Relaxed structures: Pnma CaTiO3(100) on F-43m GaSb(110)

2 cells of CaTiO3(100) on 3 of GaSb(110), with [010] along [1-1-2]; the film is strained by −1.3% and −1.8% in the plane and +1.2% along its normal. The learned potential PET-MAD placed the film on the substrate, for up to three pairs of terminations. DFT then relaxed up to 6 Å on each side of the interface, with the rest of the substrate held and the rest of the film rigid, and the same atoms of each slab alone.

The interface (28 Ca, 33 Ga, 84 O, 33 Sb and 28 Ti atoms), relaxed in r2SCAN+rVV10:
206
Lattice="4.3202 6.1097 0 -8.6404 6.1097 0 0 0 56" pbc="T T F"
Sb -2.166 1.736 6.913
Sb -6.486 7.846 6.913
Sb -2.166 7.846 6.913
Ga -0.007 0.458 7.693
Ga -4.328 6.568 7.693
Ga -0.007 6.568 7.693
Ga -2.155 3.026 9.251
Ga -6.476 9.136 9.251
Ga -2.156 9.136 9.251
Sb -4.317 4.568 9.379
Sb 0.003 4.568 9.379
Sb -4.317 10.677 9.379
Ga 0.003 0.015 11.521
Sb -2.157 1.552 11.486
Ga -4.317 6.124 11.521
Ga 0.003 6.124 11.521
Sb -6.477 7.662 11.486
Sb -2.157 7.662 11.486
Ga -2.16 3.055 13.667
Ga 2.16 3.055 13.667
Sb -4.32 4.582 13.667
Sb 0 4.582 13.667
Ga -2.16 9.165 13.667
Sb -4.32 10.692 13.667
Ga 0 0 15.827
Sb -2.16 1.527 15.827
Ga -4.32 6.11 15.827
Ga 0 6.11 15.827
Sb -6.48 7.637 15.827
Sb -2.16 7.637 15.827
Ga -2.16 3.055 17.987
Ga 2.16 3.055 17.987
Sb -4.32 4.582 17.987
Sb 0 4.582 17.987
Ga -2.16 9.165 17.987
Sb -4.32 10.692 17.987
Ga 0 0 20.148
Sb -2.16 1.527 20.148
Ga -4.32 6.11 20.148
Ga 0 6.11 20.148
Sb -6.48 7.637 20.148
Sb -2.16 7.637 20.148
Ga -2.16 3.055 22.308
Ga 2.16 3.055 22.308
Sb -4.32 4.582 22.308
Sb 0 4.582 22.308
Ga -2.16 9.165 22.308
Sb -4.32 10.692 22.308
Sb -2.166 1.551 24.439
Ga 4.27 6.128 24.432
Sb -2.112 7.61 24.422
Ga -4.291 6.11 24.492
Ga 0.034 6.063 24.53
Sb -6.508 7.61 24.497
Sb -4.368 10.526 26.429
Ga -2.037 3.099 26.545
Ga -2.086 9.236 26.464
Ga 1.996 3.08 26.641
Sb -4.219 4.609 26.661
Sb -0.027 4.771 26.863
Sb -6.487 7.226 28.529
Sb -1.846 1.579 28.694
Ga -4.451 11.814 28.669
Ga -0.046 6.932 28.757
Sb -2.387 8.109 28.764
Ga -4.142 5.997 28.962
O -4.485 10.781 30.314
O -6.404 7.771 30.524
O -1.969 4.556 30.712
O -0.028 7.179 30.742
Ca -6.648 5.362 31.278
O 1.585 4.15 31.39
Ti -3.309 5.306 31.508
Ca -2.44 2.4 31.554
O -4.393 3.687 31.636
Ti 3.053 5.301 31.713
O -2.693 7.094 31.722
Ti -1.222 8.25 31.653
O 0.078 0.672 31.806
Ti 0.986 2.335 31.784
Ca -4.49 8.44 31.766
Ca -0.241 5.318 31.972
O -4.988 6.072 32.749
O -2.474 9.604 32.68
O -0.551 3.035 32.766
O 1.932 6.519 32.773
O -6.674 8.147 33.25
O -4.935 10.556 33.159
O -2.457 4.927 33.33
O -0.561 7.619 33.309
Ca -4.551 3.892 34.043
Ca -0.248 0.841 34.166
O 0.136 5.142 34.313
Ti -5.544 6.84 34.339
O -4.179 8.19 34.256
Ti -3.369 9.921 34.342
Ti -1.301 3.853 34.403
Ti 0.901 6.882 34.408
O -2.695 2.545 34.497
O -7.055 5.626 34.481
Ca -2.326 6.85 34.623
Ca 2.031 3.81 34.721
O -0.203 2.697 35.547
O -4.516 5.741 35.512
O 2.327 6.261 35.536
O -1.984 9.319 35.489
O -1.991 4.731 36.011
O -0.187 7.281 36
O -6.326 7.792 35.982
O -4.527 10.34 35.953
Ca -2.307 2.283 36.874
Ca -6.627 5.338 36.874
O 1.624 4.084 37.021
O -2.696 7.139 37.021
Ti 0.892 2.312 37.132
Ti -3.429 5.367 37.132
Ti 3.05 5.366 37.132
Ti -1.27 8.421 37.132
O 0.156 0.54 37.244
O -4.165 3.594 37.244
Ca -0.233 5.396 37.388
Ca -4.553 8.451 37.388
O -0.548 2.949 38.29
O -4.869 6.004 38.29
O 1.968 6.511 38.289
O -2.352 9.565 38.289
O -2.349 4.981 38.728
O -0.549 7.531 38.728
O -6.669 8.036 38.728
O -4.869 10.586 38.728
Ca -0.234 0.814 39.63
Ca -4.555 3.869 39.63
O 0.155 5.123 39.776
O -4.165 8.178 39.776
Ti -1.27 3.839 39.886
Ti -5.59 6.894 39.886
Ti 0.891 6.896 39.885
Ti -3.429 9.95 39.885
O -2.696 2.557 39.998
O -7.016 5.612 39.998
Ca 2.013 3.81 40.143
Ca -2.307 6.865 40.143
O -0.19 2.695 41.044
O -4.51 5.75 41.044
O 2.329 6.256 41.043
O -1.992 9.311 41.043
O -1.992 4.729 41.485
O -0.192 7.28 41.483
O -6.312 7.784 41.485
O -4.512 10.335 41.483
Ca -2.307 2.283 42.384
Ca -6.627 5.338 42.384
O 1.624 4.084 42.531
O -2.696 7.139 42.531
Ti 0.892 2.312 42.642
Ti -3.429 5.367 42.642
Ti 3.05 5.366 42.642
Ti -1.27 8.421 42.642
O 0.156 0.54 42.753
O -4.165 3.594 42.753
Ca -0.233 5.396 42.898
Ca -4.553 8.451 42.898
O -0.548 2.949 43.8
O -4.869 6.004 43.8
O 1.968 6.511 43.799
O -2.352 9.565 43.799
O -2.345 4.999 44.241
O -0.563 7.521 44.241
O -6.665 8.054 44.241
O -4.883 10.576 44.241
Ca -0.268 0.84 45.088
Ca -4.589 3.894 45.088
O 0.158 5.122 45.304
O -4.162 8.176 45.304
Ti -1.323 3.893 45.417
Ti -5.643 6.948 45.417
Ti 0.822 6.929 45.416
Ti -3.498 9.983 45.416
O -2.674 2.541 45.496
O -6.994 5.596 45.496
Ca 2.017 3.805 45.682
Ca -2.303 6.86 45.682
O -0.102 2.698 46.515
O -4.423 5.752 46.515
O 2.356 6.176 46.515
O -1.965 9.231 46.515
O -1.999 4.649 46.992
O -0.117 7.312 46.991
O -6.319 7.703 46.992
O -4.437 10.367 46.991
Ca -2.442 2.379 47.935
Ca -6.763 5.434 47.935
Ti 0.644 2.403 48.159
Ti -3.676 5.458 48.159
Ti 2.885 5.571 48.157
Ti -1.436 8.625 48.157
O 1.994 3.824 48.363
Ca -0.302 5.447 48.386
O -2.326 6.879 48.363
Ca -4.622 8.502 48.386
O 0.099 0.582 48.49
O -4.221 3.637 48.49
O -0.59 3.251 49.07
O -4.911 6.306 49.07
O 1.674 6.45 49.069
O -2.647 9.505 49.069

The strained slab of Pnma CaTiO3(100) alone (28 Ca, 84 O and 28 Ti atoms), relaxed in r2SCAN+rVV10:
140
Lattice="4.3202 6.1097 0 -8.6404 6.1097 0 0 0 32" pbc="T T F"
O -1.955 4.459 6.816
O 0.091 7.352 6.815
O -6.275 7.514 6.816
O -4.229 10.407 6.815
O 1.66 4.073 7.392
O -2.66 7.127 7.392
Ca -2.263 2.264 7.504
Ca -6.583 5.319 7.505
O -0.195 0.802 7.555
O -4.517 3.858 7.554
Ti 1.133 2.248 7.728
Ti 3.204 5.178 7.728
Ti -3.188 5.303 7.728
Ti -1.116 8.233 7.728
Ca -0.113 5.327 7.968
Ca -4.433 8.382 7.968
O -0.549 3.05 8.885
O -4.869 6.105 8.885
O 1.888 6.496 8.885
O -2.432 9.551 8.885
O -2.431 5.01 9.369
O -0.588 7.617 9.369
O -6.751 8.066 9.369
O -4.909 10.671 9.369
Ca -0.249 0.84 10.178
Ca -4.569 3.895 10.178
O 0.128 5.156 10.401
O -4.192 8.21 10.402
Ti -1.222 3.802 10.472
Ti -5.542 6.857 10.472
Ti 0.954 6.88 10.472
Ti -3.366 9.935 10.472
O -2.71 2.58 10.571
O -7.031 5.635 10.57
Ca 2.04 3.804 10.804
Ca -2.28 6.859 10.803
O -0.201 2.69 11.632
O -4.521 5.745 11.632
O 2.343 6.288 11.632
O -1.977 9.343 11.632
O -1.998 4.747 12.095
O -0.196 7.295 12.095
O -6.318 7.802 12.095
O -4.516 10.35 12.095
Ca -2.297 2.29 12.984
Ca -6.617 5.345 12.984
O 1.634 4.091 13.131
O -2.686 7.145 13.131
Ti 0.902 2.319 13.243
Ti -3.419 5.373 13.243
Ti 3.06 5.373 13.242
Ti -1.26 8.428 13.242
O 0.165 0.546 13.354
O -4.155 3.601 13.354
Ca -0.223 5.403 13.498
Ca -4.543 8.458 13.498
O -0.538 2.956 14.401
O -4.859 6.011 14.401
O 1.978 6.517 14.399
O -2.342 9.572 14.399
O -2.339 4.988 14.838
O -0.539 7.538 14.838
O -6.659 8.043 14.838
O -4.859 10.592 14.838
Ca -0.225 0.821 15.74
Ca -4.545 3.876 15.74
O 0.165 5.13 15.886
O -4.155 8.184 15.886
Ti -1.26 3.846 15.996
Ti -5.58 6.9 15.996
Ti 0.901 6.902 15.995
Ti -3.419 9.957 15.995
O -2.686 2.564 16.108
O -7.006 5.619 16.108
Ca 2.023 3.817 16.253
Ca -2.297 6.872 16.253
O -0.18 2.702 17.155
O -4.501 5.757 17.155
O 2.339 6.263 17.153
O -1.982 9.318 17.153
O -1.982 4.736 17.595
O -0.182 7.287 17.593
O -6.302 7.791 17.595
O -4.503 10.341 17.593
Ca -2.297 2.29 18.494
Ca -6.617 5.345 18.494
O 1.634 4.091 18.641
O -2.686 7.145 18.641
Ti 0.902 2.319 18.752
Ti -3.419 5.373 18.752
Ti 3.06 5.373 18.752
Ti -1.26 8.428 18.752
O 0.165 0.546 18.863
O -4.155 3.601 18.863
Ca -0.223 5.403 19.008
Ca -4.543 8.458 19.008
O -0.538 2.956 19.91
O -4.859 6.011 19.91
O 1.978 6.517 19.909
O -2.342 9.572 19.909
O -2.335 5.006 20.351
O -0.553 7.528 20.351
O -6.655 8.061 20.351
O -4.873 10.582 20.351
Ca -0.259 0.846 21.199
Ca -4.579 3.901 21.199
O 0.168 5.128 21.415
O -4.152 8.183 21.415
Ti -1.313 3.899 21.528
Ti 0.832 6.935 21.526
Ti -5.633 6.954 21.528
Ti -3.488 9.99 21.526
O -2.664 2.548 21.606
O -6.984 5.603 21.606
Ca 2.027 3.812 21.793
Ca -2.293 6.867 21.793
O -0.092 2.704 22.625
O -4.413 5.759 22.625
O 2.365 6.183 22.625
O -1.955 9.238 22.625
O -1.989 4.655 23.102
O -0.107 7.319 23.101
O -6.309 7.71 23.102
O -4.427 10.373 23.101
Ca -2.433 2.386 24.045
Ca -6.753 5.44 24.045
Ti 0.654 2.41 24.269
Ti -3.667 5.465 24.269
Ti 2.894 5.577 24.267
Ti -1.426 8.632 24.267
O 2.004 3.831 24.474
Ca -0.292 5.454 24.497
O -2.316 6.886 24.474
Ca -4.612 8.509 24.497
O 0.109 0.588 24.601
O -4.211 3.643 24.601
O -0.58 3.257 25.18
O -4.901 6.312 25.18
O 1.683 6.457 25.18
O -2.637 9.511 25.18
